Relaxed structures from a DFT study of interstitial Al in SiC (P63mc)

They can include metastable forms and reference structures, such as a clean host or a free molecule. Learned potentials proposed many of the starting structures, and made any amorphous part.

A periodic cell (AlC48Si48, charge +3), relaxed in r2SCAN:
97
Lattice="0 0 10.0772 9.2335 5.3309 0 0 10.6619 0" pbc="T T T"
Al 1.539 0.889 1.245
C 1.539 2.669 1.88
C 4.656 2.688 1.872
C 3.083 5.318 1.873
C 6.164 5.342 1.873
C 1.538 7.95 1.872
C 4.601 7.997 1.873
C 7.654 8.019 1.872
C 9.226 10.648 1.873
C 3.081 10.66 1.879
C 6.147 10.674 1.873
C 7.708 13.328 1.872
C 9.229 15.989 1.877
Si 7.663 4.424 2.523
Si 1.537 4.476 2.523
Si 4.63 4.46 2.519
Si 3.085 7.084 2.519
Si 6.13 7.11 2.518
Si 4.644 9.755 2.523
Si 7.678 9.792 2.519
Si 6.178 12.441 2.519
Si 9.222 12.415 2.518
Si 3.213 1.856 2.628
Si 9.095 7.186 2.627
Si 1.536 9.614 2.627
C 1.539 4.438 4.403
C 4.619 4.443 4.403
C 7.698 4.445 4.403
C 0 7.105 4.403
C 3.077 7.104 4.403
C 6.153 7.109 4.403
C 4.613 9.775 4.403
C 7.691 9.775 4.403
C 6.157 12.441 4.403
C 3.088 1.783 4.456
C 9.223 7.114 4.455
C 1.538 9.761 4.455
Si 3.083 5.331 5.029
Si 6.153 5.335 5.029
Si 4.615 7.991 5.029
Si 6.159 10.666 5.029
Si 9.229 10.663 5.029
Si 7.697 13.323 5.028
Si 1.54 2.681 5.052
Si 4.646 2.682 5.053
Si 9.221 5.323 5.052
Si 1.54 7.963 5.052
Si 7.666 8.013 5.052
Si 3.092 10.654 5.052
C 1.54 2.672 6.937
C 4.628 2.672 6.924
C 0.001 5.335 6.91
C 3.079 5.335 6.91
C 6.154 5.329 6.91
C 9.229 5.329 6.936
C 1.54 7.985 6.923
C 4.621 7.994 6.91
C 7.686 8.002 6.924
C 3.084 10.659 6.937
C 6.16 10.66 6.91
C 7.692 13.326 6.91
Si 1.541 0.889 7.507
Si 3.098 3.57 7.524
Si 6.166 3.559 7.546
Si 1.54 6.21 7.545
Si 4.619 6.22 7.537
Si 7.674 6.227 7.526
Si 3.084 8.862 7.525
Si 6.149 8.89 7.546
Si 9.217 8.9 7.525
Si 4.641 11.559 7.524
Si 7.696 11.551 7.537
Si 9.231 14.194 7.524
C 1.543 0.891 9.434
C 3.112 3.582 9.422
C 6.161 3.557 9.442
C 1.541 6.216 9.442
C 4.618 6.22 9.434
C 7.656 6.233 9.424
C 3.088 8.844 9.422
C 6.154 8.888 9.442
C 9.203 8.914 9.422
C 4.659 11.565 9.422
C 7.697 11.551 9.434
C 9.227 14.175 9.422
Si 1.54 2.822 9.941
Si 3.214 10.584 9.941
Si 9.097 15.913 9.943
Si 4.631 2.674 10.06
Si 6.131 5.326 10.063
Si 3.087 5.355 10.064
Si 1.54 7.981 10.059
Si 4.634 7.978 10.064
Si 7.682 8.004 10.06
Si 6.181 10.657 10.064
Si 9.226 10.686 10.063
Si 7.678 13.308 10.063

A periodic cell (AlC48Si48, charge +1), relaxed in r2SCAN:
97
Lattice="0 0 10.0772 9.2335 5.3309 0 0 10.6619 0" pbc="T T T"
Si 4.611 2.674 0.004
Si 3.086 5.342 0.016
Si 6.142 5.32 0.017
Si 1.536 7.978 0.011
Si 4.629 7.975 0.028
Si 7.666 8.011 0.002
Si 6.188 10.65 0.003
Si 9.213 10.687 0.008
Si 7.681 13.322 0.019
Al 1.682 1.021 1.401
C 1.327 2.775 1.81
C 3.079 10.523 1.843
C 0.039 0.034 1.904
C 4.681 2.705 1.855
C 3.082 5.321 1.897
C 6.168 5.333 1.901
C 1.536 7.938 1.897
C 4.606 8.003 1.913
C 7.607 8.009 1.886
C 6.201 10.648 1.863
C 9.23 10.67 1.894
C 7.711 13.331 1.902
Si 4.619 4.434 2.523
Si 7.682 4.435 2.539
Si 1.53 4.454 2.52
Si 3.09 7.086 2.536
Si 6.111 7.103 2.531
Si 7.696 9.779 2.51
Si 6.15 12.409 2.54
Si 9.218 12.417 2.53
Si 9.076 7.218 2.596
Si 1.542 9.614 2.607
Si 4.667 9.824 2.572
Si 3.688 12.123 2.774
C 1.546 4.431 4.41
C 4.624 4.427 4.422
C 0.007 7.098 4.419
C 3.081 7.092 4.427
C 6.156 7.093 4.42
C 9.222 7.111 4.441
C 7.7 9.765 4.409
C 6.181 12.44 4.437
C 7.712 15.102 4.425
C 1.551 9.75 4.455
C 4.629 9.737 4.454
C 3.104 12.409 4.492
Si 1.55 2.662 5.028
Si 0.004 5.322 5.032
Si 3.085 5.316 5.042
Si 6.161 5.323 5.045
Si 6.167 10.657 5.046
Si 1.544 7.96 5.064
Si 4.623 7.967 5.058
Si 7.673 8 5.055
Si 3.104 10.63 5.094
Si 0.005 10.66 5.056
Si 4.652 13.326 5.086
Si 7.713 13.322 5.053
C 1.535 2.667 6.934
C 0.001 5.334 6.914
C 3.082 5.326 6.93
C 6.16 5.324 6.932
C 1.539 7.981 6.941
C 4.618 7.976 6.938
C 7.68 7.992 6.928
C 6.164 10.656 6.932
C 7.703 13.33 6.937
C 3.081 10.644 6.978
C 0.009 10.663 6.953
C 4.629 13.329 6.958
Si 9.209 8.899 7.526
Si 1.547 0.899 7.559
Si 3.084 3.56 7.552
Si 1.54 6.204 7.563
Si 4.622 6.208 7.57
Si 7.687 6.222 7.556
Si 3.085 8.846 7.557
Si 0.006 8.873 7.562
Si 6.146 8.88 7.563
Si 4.64 11.549 7.559
Si 7.701 11.553 7.557
Si 6.17 14.217 7.574
C 3.077 3.575 9.445
C 3.084 8.828 9.441
C 9.166 8.931 9.4
C 7.697 11.568 9.447
C 1.548 0.915 9.505
C 6.158 3.555 9.46
C 1.538 6.212 9.459
C 4.623 6.214 9.465
C 7.679 6.227 9.456
C 0.002 8.869 9.46
C 6.139 8.881 9.451
C 4.645 11.549 9.451
Si 1.477 2.845 9.991
Si 3.184 10.565 9.978
Si 9.161 15.95 10.027

A periodic cell (AlC48Si48, charge +2, atomic moments summing to 0.2 μB), relaxed in r2SCAN:
97
Lattice="0 0 10.0772 9.2335 5.3309 0 0 10.6619 0" pbc="T T T"
Al 1.542 0.89 1.252
C 1.54 2.678 1.879
C 4.655 2.688 1.871
C 3.087 5.318 1.873
C 6.167 5.343 1.874
C 1.544 7.945 1.873
C 4.607 7.994 1.875
C 7.653 8.026 1.873
C -0.001 10.66 1.882
C 3.089 10.656 1.88
C 6.149 10.676 1.873
C 9.227 10.654 1.875
C 7.71 13.33 1.874
Si 7.668 4.427 2.517
Si 1.536 4.474 2.515
Si 4.628 4.458 2.514
Si 3.088 7.082 2.514
Si 6.132 7.109 2.515
Si 4.642 9.755 2.515
Si 7.677 9.795 2.514
Si 6.175 12.441 2.513
Si 9.222 12.418 2.515
Si 3.206 1.852 2.62
Si 9.094 7.185 2.619
Si 1.536 9.613 2.62
C 1.533 4.436 4.399
C 4.614 4.439 4.401
C 7.691 4.44 4.4
C 3.073 7.1 4.401
C 6.148 7.106 4.402
C 4.608 9.771 4.399
C 7.685 9.773 4.401
C 6.151 12.438 4.4
C 9.228 12.433 4.402
C 3.08 1.778 4.451
C 9.216 7.11 4.452
C 1.532 9.756 4.452
Si 1.533 2.678 5.047
Si 4.638 2.677 5.048
Si 3.078 5.328 5.025
Si 6.149 5.332 5.025
Si 9.215 5.32 5.048
Si 1.535 7.961 5.048
Si 4.611 7.989 5.026
Si 7.663 8.01 5.048
Si 3.086 10.65 5.047
Si 6.153 10.663 5.025
Si 9.225 10.659 5.026
Si 7.692 13.32 5.025
C 1.538 2.67 6.935
C 4.626 2.671 6.921
C 3.078 5.333 6.909
C 6.152 5.329 6.909
C 9.229 5.328 6.935
C 1.538 7.983 6.922
C 4.619 7.994 6.909
C 7.683 8.002 6.922
C 3.081 10.658 6.934
C 6.158 10.66 6.909
C 9.232 10.665 6.909
C 7.691 13.325 6.909
Si 1.541 0.889 7.517
Si 3.096 3.568 7.528
Si 6.165 3.559 7.548
Si 1.54 6.209 7.549
Si 4.618 6.22 7.541
Si 7.675 6.227 7.529
Si 3.082 8.863 7.528
Si 6.148 8.89 7.549
Si 9.217 8.899 7.528
Si 4.638 11.558 7.528
Si 7.696 11.551 7.541
Si 9.231 14.194 7.529
C 1.552 0.896 9.439
C 3.118 3.586 9.422
C 6.166 3.56 9.442
C 1.547 6.219 9.444
C 4.626 6.222 9.437
C 7.662 6.239 9.425
C 0.001 8.847 9.425
C 3.095 8.844 9.424
C 6.159 8.892 9.444
C 9.206 8.92 9.424
C 4.665 11.569 9.422
C 7.702 11.556 9.437
Si 1.542 2.831 9.955
Si 9.103 5.256 9.957
Si 3.223 10.582 9.955
Si 4.634 2.675 10.062
Si 6.139 5.328 10.068
Si 3.091 5.356 10.068
Si 1.546 7.984 10.065
Si 4.639 7.981 10.069
Si 7.688 8.008 10.065
Si 6.183 10.661 10.068
Si 9.231 10.689 10.069
Si 7.683 13.314 10.068

A periodic cell (AlC48Si48, charge +2, atomic moments summing to 0.2 μB), relaxed in r2SCAN:
97
Lattice="0 0 10.0772 9.2335 5.3309 0 0 10.6619 0" pbc="T T T"
Si 1.551 2.657 0.005
Si 4.627 2.684 0.029
Si 0.012 5.314 0.006
Si 3.084 5.318 0.005
Si 6.171 5.317 0.005
Si 1.523 7.968 0.027
Si 4.628 7.968 0.026
Si 7.731 7.968 0.028
Si 0.009 10.645 0.005
Si 3.076 10.658 0.026
Si 6.18 10.656 0.027
Si 7.702 13.318 0.005
C 1.542 2.652 1.889
C 0.008 5.316 1.889
C 3.083 5.312 1.889
C 6.163 5.312 1.889
C 1.535 7.974 1.901
C 4.623 7.975 1.914
C 7.711 7.975 1.903
C 0.003 10.647 1.888
C 3.08 10.649 1.914
C 6.165 10.648 1.915
C 4.623 13.324 1.903
C 7.703 13.313 1.89
Si 0.013 1.755 2.529
Si 3.078 1.783 2.508
Si 1.543 4.427 2.521
Si 4.622 4.436 2.529
Si 3.067 7.078 2.508
Si 6.177 7.078 2.509
Si 1.523 9.75 2.507
Si 7.719 9.749 2.509
Si 4.62 9.756 2.497
Si 6.164 12.443 2.509
Si 9.23 12.417 2.528
Si 7.699 15.088 2.521
C 0.007 1.756 4.422
C 3.072 1.805 4.403
C 1.541 4.427 4.415
C 4.619 4.43 4.422
C 0.001 7.088 4.421
C 3.057 7.066 4.403
C 6.191 7.061 4.404
C 1.5 9.742 4.4
C 4.616 9.749 4.415
C 7.737 9.74 4.405
C 6.165 12.463 4.405
C 7.697 15.086 4.415
Si 4.62 7.817 4.936
Si 2.939 10.729 4.935
Si 6.297 10.723 4.939
Si 1.526 2.668 5.049
Si 0.027 5.319 5.048
Si 3.075 5.293 5.048
Si 6.167 5.291 5.048
Si 1.534 7.972 5.042
Si 7.712 7.969 5.044
Si 4.62 13.326 5.044
Si 7.716 13.328 5.048
Si 9.214 15.979 5.047
Al 4.616 9.761 6.305
C 1.554 2.65 6.932
C 4.617 2.7 6.93
C 3.075 5.33 6.928
C 6.167 5.323 6.932
C 1.504 7.956 6.928
C 4.621 7.972 6.937
C 7.74 7.952 6.93
C 0.013 10.63 6.93
C 3.071 10.649 6.937
C 6.165 10.644 6.94
C 9.228 10.633 6.932
C 7.684 13.307 6.931
Si 1.518 0.888 7.572
Si 0.027 3.535 7.572
Si 3.073 3.564 7.57
Si 1.532 6.186 7.57
Si 4.624 6.171 7.573
Si 7.717 6.181 7.57
Si 7.726 11.548 7.575
Si 6.171 14.221 7.572
Si 9.218 14.196 7.57
Si 2.952 8.792 7.677
Si 6.297 8.787 7.675
Si 4.621 11.695 7.676
C 0.014 3.54 9.46
C 3.09 3.546 9.459
C 1.548 6.206 9.459
C 4.629 6.211 9.458
C 7.71 6.205 9.459
C 0.01 8.87 9.459
C 3.082 8.867 9.509
C 6.18 8.867 9.508
C 1.555 11.537 9.457
C 7.704 11.537 9.459
C 4.63 11.552 9.51
C 6.167 14.206 9.46

A periodic cell (AlC48Si48, charge +1), relaxed in r2SCAN:
97
Lattice="0 0 10.0772 9.2335 5.3309 0 0 10.6619 0" pbc="T T T"
Si 3.081 5.341 -0.001
Si 1.533 8.031 0.009
Si 7.662 7.984 0.009
Si 9.199 10.681 0.003
C 1.539 2.654 1.871
C 4.615 2.665 1.862
C 0 5.33 1.892
C 3.086 5.334 1.873
C 6.16 5.336 1.86
C 1.538 8.007 1.877
C 4.619 7.997 1.867
C 7.685 7.992 1.877
C 0 10.659 1.867
C 3.077 10.655 1.862
C 6.155 10.663 1.868
C 7.694 13.327 1.869
Si 1.548 4.433 2.494
Si 4.638 4.436 2.48
Si 0 7.115 2.503
Si 3.078 7.123 2.484
Si 6.151 7.105 2.507
Si 9.22 7.098 2.485
Si 1.539 9.777 2.507
Si 4.62 9.773 2.505
Si 7.687 9.768 2.505
Si 3.092 12.422 2.481
Si 6.154 12.44 2.499
Si 7.694 15.101 2.505
C 1.736 4.323 4.327
C 4.703 4.43 4.372
C 3.095 7.124 4.378
C 6.162 7.104 4.403
C 9.23 7.083 4.378
C 0.006 7.186 4.374
C 7.636 9.728 4.378
C 1.546 9.767 4.403
C 4.622 9.767 4.398
C 3.134 12.37 4.373
C 6.137 12.45 4.382
C 7.701 15.106 4.399
Si 1.59 2.518 4.877
Si 3.229 5.362 4.876
Si 6.198 5.336 5.015
Si 1.542 7.993 5.015
Si 4.638 8.011 5.015
Si 7.7 7.991 5.015
Si 0 10.639 5.015
Si 3.098 10.625 5.017
Si 4.628 13.321 5.008
Si 7.67 13.321 5.048
Si 6.152 10.687 5.05
Si 8.643 11.006 5.212
Al 1.407 4.516 6.123
C 1.518 2.697 6.875
C 3.033 5.329 6.875
C 6.125 5.338 6.902
C 9.218 5.354 6.901
C 1.522 8.029 6.915
C 4.586 7.998 6.903
C 7.657 7.988 6.914
C 6.096 10.642 6.937
C 3.061 10.678 6.903
C 4.621 13.324 6.905
C 7.679 13.388 6.935
C 9.22 10.658 7.035
Si 1.521 0.883 7.528
Si 4.609 6.236 7.528
Si 7.67 6.208 7.545
Si 3.07 8.91 7.547
Si 7.631 11.586 7.471
Si 3.142 3.515 7.605
Si 6.151 3.577 7.556
Si 6.115 8.889 7.553
Si 4.6 11.542 7.554
Si 9.209 14.252 7.555
Si 1.538 6.349 7.665
Si 9.118 8.823 7.663
C 1.531 0.9 9.419
C 6.141 3.561 9.441
C 4.601 6.223 9.419
C 7.684 6.221 9.434
C 3.072 8.893 9.435
C 6.146 8.887 9.441
C 4.604 11.559 9.44
C 7.676 11.565 9.412
C 9.228 14.225 9.443
C 3.067 3.56 9.455
C 1.534 6.24 9.492
C 9.213 8.88 9.491
Si 1.529 2.656 10.076
Si 6.147 5.333 10.056
Si 9.223 5.336 10.061
Si 4.608 8.003 10.061
Si 3.072 10.667 10.057
Si 6.151 10.672 10.059
Si 4.619 13.325 10.069
Si 7.683 13.329 10.06

A periodic cell (AlC48Si48, charge +1), relaxed in r2SCAN:
97
Lattice="0 0 10.0772 9.2335 5.3309 0 0 10.6619 0" pbc="T T T"
Si 4.639 2.679 0.006
Si 6.147 5.331 0.014
Si 0.003 5.36 0.016
Si 3.096 5.357 0.014
Si 1.552 7.988 0.012
Si 4.643 7.986 0.016
Si 7.693 8.014 0.012
Si 6.186 10.666 0.015
Si 7.689 13.321 0.014
Al 1.547 0.895 1.275
C 0.001 0 1.903
C 1.538 2.686 1.899
C 4.654 2.687 1.889
C 3.087 5.317 1.893
C 6.167 5.343 1.895
C 1.547 7.94 1.894
C 4.609 7.992 1.897
C 7.649 8.031 1.894
C 3.094 10.652 1.9
C 6.148 10.677 1.893
C 9.226 10.658 1.897
C 7.711 13.331 1.895
Si 7.67 4.428 2.529
Si 1.533 4.471 2.527
Si 4.624 4.458 2.528
Si 3.089 7.078 2.53
Si 6.13 7.106 2.532
Si 4.639 9.754 2.526
Si 7.674 9.799 2.53
Si 6.172 12.438 2.528
Si 9.219 12.419 2.533
Si 3.2 1.847 2.635
Si 9.088 7.181 2.63
Si 1.53 9.611 2.631
C 1.523 4.431 4.415
C 4.605 4.434 4.417
C 7.681 4.435 4.415
C 3.064 7.095 4.419
C 6.138 7.102 4.419
C 4.598 9.766 4.415
C 7.676 9.769 4.419
C 6.142 12.434 4.417
C 9.219 12.428 4.419
C 3.068 1.772 4.467
C 9.203 7.105 4.466
C 1.521 9.749 4.467
Si 3.069 5.322 5.042
Si 6.141 5.328 5.042
Si 4.602 7.986 5.043
Si 6.143 10.659 5.042
Si 9.216 10.655 5.043
Si 7.684 13.317 5.042
Si 1.522 2.671 5.062
Si 4.627 2.672 5.063
Si 9.207 5.316 5.063
Si 1.526 7.958 5.065
Si 7.654 8.005 5.065
Si 3.074 10.645 5.062
C 4.62 2.668 6.938
C 3.073 5.332 6.928
C 6.148 5.328 6.927
C 1.533 7.981 6.94
C 4.614 7.992 6.928
C 7.678 8 6.94
C 6.153 10.659 6.928
C 9.227 10.663 6.928
C 7.687 13.324 6.927
C 1.531 2.668 6.952
C 9.225 5.327 6.953
C 3.076 10.655 6.953
Si 1.538 0.889 7.546
Si 3.09 3.565 7.55
Si 6.161 3.558 7.569
Si 1.536 6.208 7.572
Si 4.615 6.218 7.564
Si 7.673 6.227 7.552
Si 3.078 8.862 7.552
Si 6.145 8.889 7.572
Si 9.213 8.898 7.552
Si 4.633 11.557 7.55
Si 7.692 11.551 7.564
Si 9.229 14.195 7.552
C 3.126 3.591 9.441
C 7.671 6.246 9.446
C 3.101 8.846 9.443
C 0.011 8.852 9.447
C 9.21 8.926 9.443
C 4.672 11.575 9.44
C 1.567 0.905 9.463
C 6.173 3.565 9.46
C 1.554 6.222 9.464
C 4.634 6.227 9.458
C 6.165 8.898 9.465
C 7.709 11.562 9.458
Si 1.545 2.845 9.992
Si 9.109 5.26 9.991
Si 3.235 10.581 9.99

A periodic cell (AlC48Si48, charge +1, atomic moments summing to 0.5 μB), relaxed in r2SCAN:
97
Lattice="0 0 10.0772 9.2335 5.3309 0 0 10.6619 0" pbc="T T T"
Si 1.53 8.029 0.002
Si 4.63 13.318 0.002
C 1.528 2.668 1.884
C 3.074 5.34 1.883
C 6.149 5.337 1.865
C 9.222 5.333 1.864
C 1.53 8.014 1.875
C 4.61 8.004 1.865
C 7.674 7.995 1.872
C 3.069 10.666 1.866
C 6.144 10.666 1.864
C 9.222 10.667 1.884
C 4.617 13.326 1.874
C 7.684 13.333 1.866
Si 1.532 4.45 2.482
Si 4.625 4.439 2.486
Si 7.684 4.447 2.501
Si 3.07 7.133 2.487
Si 6.14 7.109 2.507
Si 9.206 7.101 2.486
Si 1.527 9.788 2.506
Si 4.607 9.779 2.501
Si 7.666 9.769 2.486
Si 3.083 12.434 2.488
Si 6.152 12.438 2.506
Si 9.222 12.462 2.488
C 4.649 4.435 4.378
C 7.688 4.448 4.394
C 1.545 4.457 4.396
C 6.15 7.115 4.401
C 9.192 7.085 4.374
C 3.078 7.157 4.378
C 1.529 9.783 4.397
C 4.609 9.782 4.395
C 7.644 9.766 4.374
C 3.098 12.422 4.379
C 6.15 12.441 4.397
C 9.22 12.482 4.378
Si 1.521 2.507 4.938
Si 3.209 5.418 4.917
Si 9.075 10.745 4.942
Si 6.17 5.341 5.025
Si 1.534 8.016 5.021
Si 4.624 8.02 5.026
Si 7.689 8.004 5.027
Si 3.073 10.65 5.027
Si 6.131 10.674 5.029
Si 4.623 13.328 5.021
Si 7.672 13.344 5.028
Si 9.222 15.98 5.028
Al 1.517 4.442 6.289
C 1.536 2.647 6.911
C 3.07 5.337 6.899
C 6.137 5.328 6.908
C 9.215 5.342 6.912
C 1.53 8.044 6.905
C 4.596 7.999 6.908
C 7.645 7.979 6.914
C 3.076 10.669 6.907
C 6.146 10.658 6.913
C 9.206 10.686 6.913
C 4.645 13.313 6.905
C 7.691 13.34 6.908
Si 6.166 3.56 7.538
Si 4.627 6.235 7.535
Si 7.673 6.207 7.546
Si 3.079 8.906 7.539
Si 6.125 8.888 7.546
Si 1.539 11.525 7.539
Si 4.613 11.542 7.545
Si 7.664 11.578 7.538
Si 9.215 14.233 7.546
Si 9.112 8.825 7.623
Si 3.179 3.46 7.65
Si 1.498 6.369 7.651
C 1.529 0.893 9.431
C 6.149 3.558 9.432
C 4.606 6.224 9.426
C 7.683 6.222 9.435
C 3.07 8.893 9.433
C 6.144 8.889 9.436
C 4.611 11.555 9.435
C 7.685 11.554 9.431
C 9.226 14.222 9.436
C 3.08 3.554 9.482
C 1.531 6.237 9.483
C 9.211 8.881 9.467
Si 1.528 2.657 10.071
Si 3.081 5.343 10.073
Si 6.147 5.332 10.057
Si 9.22 5.334 10.058
Si 4.605 8.004 10.057
Si 7.661 7.987 10.076
Si 3.072 10.668 10.057
Si 6.143 10.664 10.058
Si 9.212 10.671 10.071
Si 7.686 13.335 10.057

A periodic cell (AlC48Si48, charge +1), relaxed in r2SCAN:
97
Lattice="0 0 10.0772 9.2335 5.3309 0 0 10.6619 0" pbc="T T T"
Si 1.556 2.659 0.003
Si 4.631 2.686 0.026
Si 0.017 5.317 0.003
Si 3.089 5.322 0.002
Si 6.175 5.32 0.003
Si 1.53 7.972 0.023
Si 4.635 7.972 0.023
Si 7.736 7.97 0.026
Si 0.014 10.647 0.002
Si 3.082 10.661 0.023
Si 6.184 10.659 0.025
Si 7.708 13.32 0.003
C 1.543 2.652 1.889
C 0.008 5.316 1.889
C 3.083 5.312 1.888
C 6.163 5.311 1.889
C 1.535 7.975 1.898
C 4.624 7.975 1.912
C 7.712 7.974 1.901
C 0.004 10.647 1.887
C 3.08 10.649 1.912
C 6.165 10.647 1.915
C 4.623 13.324 1.901
C 7.702 13.312 1.889
Si 0.013 1.755 2.532
Si 3.079 1.782 2.513
Si 1.542 4.426 2.525
Si 4.621 4.436 2.532
Si 3.066 7.079 2.51
Si 6.177 7.077 2.513
Si 1.524 9.749 2.51
Si 7.718 9.748 2.514
Si 4.619 9.755 2.506
Si 6.162 12.442 2.514
Si 9.229 12.417 2.529
Si 7.699 15.087 2.525
C 0.005 1.754 4.423
C 3.068 1.808 4.403
C 1.536 4.426 4.417
C 4.616 4.43 4.423
C 3.046 7.062 4.399
C 6.193 7.056 4.403
C 1.5 9.74 4.399
C 4.608 9.749 4.419
C 7.733 9.737 4.407
C 9.231 12.419 4.42
C 6.16 12.463 4.407
C 7.695 15.082 4.416
Si 4.623 7.81 4.948
Si 2.935 10.732 4.948
Si 1.531 7.972 5.043
Si 7.708 7.967 5.049
Si 6.293 10.722 4.95
Si 4.615 13.325 5.049
Si 1.523 2.667 5.053
Si 0.022 5.32 5.052
Si 3.072 5.294 5.051
Si 6.165 5.288 5.053
Si 7.712 13.324 5.052
Si 9.215 15.978 5.051
Al 4.617 9.755 6.308
C 1.548 2.652 6.935
C 4.611 2.702 6.931
C 3.071 5.328 6.931
C 6.165 5.317 6.935
C 7.74 7.945 6.931
C 1.502 7.956 6.926
C 4.618 7.963 6.938
C 0.01 10.628 6.931
C 6.158 10.645 6.944
C 9.223 10.632 6.933
C 3.065 10.651 6.939
C 7.681 13.306 6.933
Si 1.519 0.888 7.565
Si 0.024 3.536 7.568
Si 3.069 3.564 7.566
Si 1.531 6.186 7.564
Si 4.623 6.173 7.565
Si 7.716 6.178 7.566
Si 7.72 11.546 7.568
Si 6.169 14.217 7.569
Si 9.218 14.197 7.564
Si 2.956 8.795 7.668
Si 6.298 8.79 7.67
Si 4.622 11.693 7.67
C 0.019 3.543 9.459
C 3.094 3.549 9.458
C 1.553 6.21 9.456
C 4.636 6.213 9.455
C 7.716 6.207 9.457
C 0.016 8.873 9.456
C 3.089 8.872 9.505
C 6.187 8.871 9.507
C 1.56 11.541 9.455
C 7.71 11.54 9.457
C 4.637 11.555 9.508
C 6.172 14.209 9.459

A periodic cell (AlC92Si92, charge +3), relaxed in r2SCAN:
185
Lattice="1.5389 7.9964 10.0772 10.7724 7.9964 0 -9.2335 10.6619 0" pbc="T T T"
Si -3.08 5.329 0
Si 6.156 5.334 -0.001
Si -0.012 5.361 0
Si 3.088 5.36 0.001
Si -1.538 7.997 0.003
Si 1.537 7.999 0.007
Si 4.612 8 0.004
Si -3.046 10.653 -0.001
Si 0.004 10.656 0.006
Si 3.075 10.658 0.007
Si 6.148 10.661 0.001
Si -1.536 13.323 0.003
Si 1.538 13.318 0.004
Si 4.617 13.317 0.003
Al -7.694 11.55 1.256
C 1.539 2.667 1.889
C -0.006 5.326 1.888
C 3.083 5.326 1.889
C -4.626 7.994 1.886
C -1.543 7.994 1.89
C 1.538 7.992 1.895
C 4.617 7.995 1.892
C 7.697 8.004 1.885
C -6.153 10.66 1.889
C -3.079 10.668 1.887
C -0.002 10.657 1.893
C 3.073 10.655 1.894
C 6.144 10.66 1.889
C 9.195 10.683 1.886
C -4.579 13.348 1.887
C -1.527 13.33 1.889
C 1.538 13.314 1.89
C 4.615 13.314 1.89
C 7.683 13.332 1.887
C 3.078 15.949 1.887
C -3.069 16.001 1.887
C 0.009 15.992 1.886
C 1.538 18.656 1.888
Si -1.56 4.468 2.528
Si 1.538 4.486 2.531
Si -3.077 7.107 2.523
Si -0.003 7.113 2.522
Si 3.078 7.114 2.524
Si 6.153 7.111 2.523
Si -4.577 9.75 2.534
Si -1.534 9.767 2.523
Si 1.536 9.769 2.524
Si 4.609 9.771 2.525
Si 7.662 9.777 2.528
Si -3.045 12.441 2.53
Si 0.003 12.43 2.525
Si 3.076 12.427 2.526
Si 6.152 12.434 2.525
Si -4.597 15.129 2.528
Si -1.538 15.103 2.524
Si 1.527 15.072 2.531
Si 4.629 15.072 2.531
Si -0.039 17.748 2.532
Si 10.634 9.852 2.635
Si -6.018 12.517 2.636
Si 3.079 17.61 2.637
C 1.539 4.438 4.411
C -0.002 7.106 4.415
C 3.077 7.105 4.417
C -4.621 9.776 4.413
C -1.543 9.771 4.413
C 1.535 9.768 4.419
C 4.613 9.77 4.42
C 7.692 9.774 4.418
C -3.075 12.441 4.419
C -0.001 12.435 4.417
C 3.076 12.434 4.421
C 6.154 12.437 4.417
C 9.228 12.44 4.417
C -4.612 15.106 4.417
C -1.535 15.105 4.414
C 1.54 15.1 4.42
C 4.615 15.101 4.42
C 7.69 15.105 4.413
C -3.076 17.771 4.416
C 0.005 17.771 4.412
C -6.146 12.445 4.46
C 3.078 17.758 4.461
C 1.529 20.441 4.458
Si -0.008 5.333 5.037
Si -1.545 7.995 5.033
Si 1.535 7.993 5.032
Si 4.617 7.994 5.032
Si -3.073 10.664 5.043
Si -0.005 10.659 5.032
Si 3.073 10.658 5.032
Si 6.15 10.663 5.033
Si -1.533 13.328 5.041
Si 1.536 13.32 5.038
Si 4.615 13.321 5.037
Si 7.687 13.331 5.039
Si -6.15 15.993 5.036
Si -3.069 15.995 5.037
Si 0.001 15.986 5.043
Si 6.155 15.987 5.044
Si -1.541 18.66 5.038
Si 9.208 10.676 5.067
Si -4.59 13.342 5.069
Si 3.077 15.963 5.071
Si 1.527 18.651 5.067
Si 4.63 18.651 5.069
Si 3.078 21.339 5.066
C 1.534 7.995 6.935
C -3.081 10.66 6.928
C -0.006 10.664 6.921
C 3.076 10.666 6.936
C 6.159 10.664 6.922
C -4.613 13.327 6.942
C -1.538 13.326 6.927
C 1.538 13.332 6.924
C 4.617 13.332 6.924
C 7.692 13.327 6.926
C 10.767 13.324 6.921
C -6.156 15.987 6.922
C -3.071 15.988 6.922
C 0.002 15.992 6.927
C 3.077 15.988 6.944
C 6.152 15.992 6.928
C 9.225 15.99 6.92
C -4.612 18.656 6.935
C -1.531 18.654 6.921
C 1.539 18.655 6.938
C 4.616 18.655 6.939
C -0.004 21.325 6.94
C 3.077 21.323 6.938
Si -0.022 8.89 7.528
Si 3.078 8.885 7.507
Si 1.522 11.563 7.531
Si 4.63 11.562 7.532
Si -7.7 16.864 7.529
Si -4.609 16.863 7.529
Si -3.058 19.552 7.53
Si -1.546 11.552 7.556
Si 7.694 11.556 7.562
Si -3.072 14.213 7.562
Si -0.003 14.216 7.558
Si 3.078 14.212 7.565
Si 6.157 14.218 7.558
Si 9.228 14.216 7.553
Si -1.535 16.878 7.556
Si 1.536 16.876 7.571
Si 4.618 16.876 7.572
Si 7.689 16.881 7.557
Si 0.001 19.546 7.565
Si 3.078 19.544 7.57
Si 6.158 19.543 7.568
Si 1.536 22.213 7.563
Si 4.619 22.209 7.563
C 3.079 8.885 9.445
C 1.509 11.577 9.434
C 4.647 11.577 9.435
C 9.233 14.217 9.45
C -4.608 16.841 9.432
C 10.734 16.894 9.431
C -3.038 19.558 9.433
C 3.07 24.839 9.432
C -1.543 11.549 9.453
C -3.078 14.206 9.454
C -0.007 14.221 9.453
C 3.078 14.215 9.459
C 6.16 14.222 9.454
C -1.539 16.88 9.453
C 1.539 16.878 9.46
C 4.614 16.879 9.461
C 7.684 16.883 9.452
C 0.009 19.546 9.456
C 3.078 19.543 9.459
C 6.151 19.542 9.457
C -1.537 22.214 9.456
C 1.538 22.204 9.454
C 4.616 22.208 9.456
Si 3.078 10.819 9.953
Si 12.175 15.915 9.952
Si -4.48 18.579 9.952
Si -0.018 10.672 10.071
Si -3.057 15.967 10.076
Si 9.201 15.989 10.073
Si -3.061 21.332 10.073
Si 1.518 23.966 10.075
Si 4.617 23.969 10.073
